Relaxed structures: In0.6875Ga0.3125As/Al0.5Ga0.5As0.5625Sb0.4375 on In0.25Ga0.75As(001)

Each layer is strained to the substrate's lattice, and an alloy is one quasirandom cell.

Bulk Al0.5Ga0.5As0.5625Sb0.4375, strained in its (001) plane (8 Al, 9 As, 8 Ga and 7 Sb atoms), relaxed in r2SCAN+rVV10:
32
Lattice="8.1459 0 0 0 8.1459 0 0 0 11.9228" pbc="T T T"
Al 4.155 4.075 0.617
Ga 4.072 0.005 0.732
Al 8.043 3.95 0.72
Al 0.002 0.104 0.84
As 2.073 0.044 2.178
As 6.074 0.037 2.171
Sb 2.061 4.05 2.198
As 6.064 4.029 2.178
Al 6.1 6.126 3.513
Al 5.996 2.01 3.644
Ga 2.04 6.23 3.626
Al 2.161 1.92 3.739
As 4.102 1.965 5.206
Sb 8.13 1.978 5.194
Sb 4.093 6.153 5.194
Sb 8.12 6.182 5.184
Ga 4.073 3.962 6.597
Al 0.001 4.083 6.704
Ga 4.088 0.085 6.799
Ga 8.136 0.008 6.899
As 2.071 0.036 8.262
As 6.078 0.042 8.254
Sb 2.081 4.049 8.252
Sb 6.066 4.047 8.254
Ga 2.148 6.205 9.714
Ga 6.005 6.224 9.685
Al 6.101 1.922 9.804
Ga 2.047 1.953 9.807
As 4.083 1.992 11.207
As 8.134 1.977 11.199
Sb 8.133 6.146 11.195
As 4.093 6.16 11.201

A superlattice of the two layers (14 Al, 37 As, 16 Ga, 18 In and 11 Sb atoms), relaxed in r2SCAN:
96
Lattice="8.1459 0 0 0 8.1459 0 0 0 36.3299" pbc="T T T"
Ga 4.1 0.059 0.711
In 4.065 3.988 0.674
In 8.123 0.015 0.849
In 0.014 4.067 0.756
As 2.18 0.023 2.245
As 5.964 0.035 2.284
As 6.087 4.044 2.284
As 2.065 4.055 2.31
In 6.047 6.1 3.837
In 2.083 2.031 3.914
In 6.062 2.051 3.926
In 2.108 6.119 3.867
As 8.132 6.124 5.366
As 0.001 2.029 5.456
As 4.099 6.013 5.538
As 4.07 2.146 5.592
Ga 4.09 4.103 7.049
In 8.119 4.109 7.014
In 4.095 8.132 7.027
In 8.112 8.116 7.014
As 2.131 4.176 8.492
As 6.006 4.078 8.587
As 2.029 8.051 8.562
As 6.104 0.004 8.658
Ga 6.064 2.045 10.015
In 2.068 2.054 9.997
Ga 2.072 6.104 9.991
Ga 6.073 6.108 10.006
As 0.006 6.08 11.316
As 8.047 2.072 11.41
As 4.067 6.187 11.445
As 4.158 1.957 11.544
In 8.144 8.123 12.926
In 4.092 4.102 13.014
In 8.121 4.104 12.997
Ga 4.082 8.117 12.969
As 2.122 8.135 14.445
As 6.028 8.112 14.433
As 2.026 4.083 14.57
As 6.114 4.101 14.615
In 2.053 2.006 16.104
In 6.089 1.974 16.077
In 2.038 6.14 16.136
In 6.11 6.172 16.147
As 4.086 2.019 17.725
As 8.129 1.998 17.694
As 4.08 6.132 17.746
As 8.141 6.143 17.768
Ga 4.071 0.005 19.125
Al 8.143 0.028 19.142
Al 8.051 4.042 19.052
Al 4.16 4.073 19.061
As 2.047 0.035 20.521
As 6.097 0.025 20.517
As 6.101 4.043 20.55
Sb 2.037 4.057 20.575
Al 6.104 6.132 21.874
Al 6.027 2.004 21.979
Ga 2.038 6.24 21.985
Al 2.139 1.91 22.077
As 4.106 1.954 23.512
Sb 8.133 1.972 23.548
Sb 4.093 6.151 23.538
Sb 8.121 6.188 23.535
Ga 4.074 3.946 24.912
Al 0.003 4.084 25.035
Ga 4.091 0.088 25.125
Ga 8.136 0.006 25.244
As 2.073 0.037 26.584
As 6.078 0.045 26.58
Sb 2.085 4.046 26.568
Sb 6.064 4.046 26.569
Ga 2.15 6.204 28.023
Ga 6.009 6.222 27.996
Al 6.105 1.927 28.116
Ga 2.045 1.953 28.118
As 4.084 1.985 29.5
As 8.135 1.977 29.507
Sb 8.137 6.136 29.504
As 4.095 6.161 29.496
Al 4.154 4.07 30.809
Ga 4.074 0.002 30.945
Al 8.046 3.942 30.954
Al 0.002 0.1 31.058
As 2.077 0.046 32.384
As 6.072 0.034 32.38
Sb 2.085 4.042 32.401
As 6.042 4.018 32.372
Al 6.083 6.11 33.697
Al 5.973 2.01 33.845
Ga 2.049 6.226 33.817
Al 2.194 1.919 33.944
Sb 8.134 2.003 35.307
Sb 8.111 6.147 35.319
As 4.109 1.915 35.437
Sb 4.097 6.199 35.39
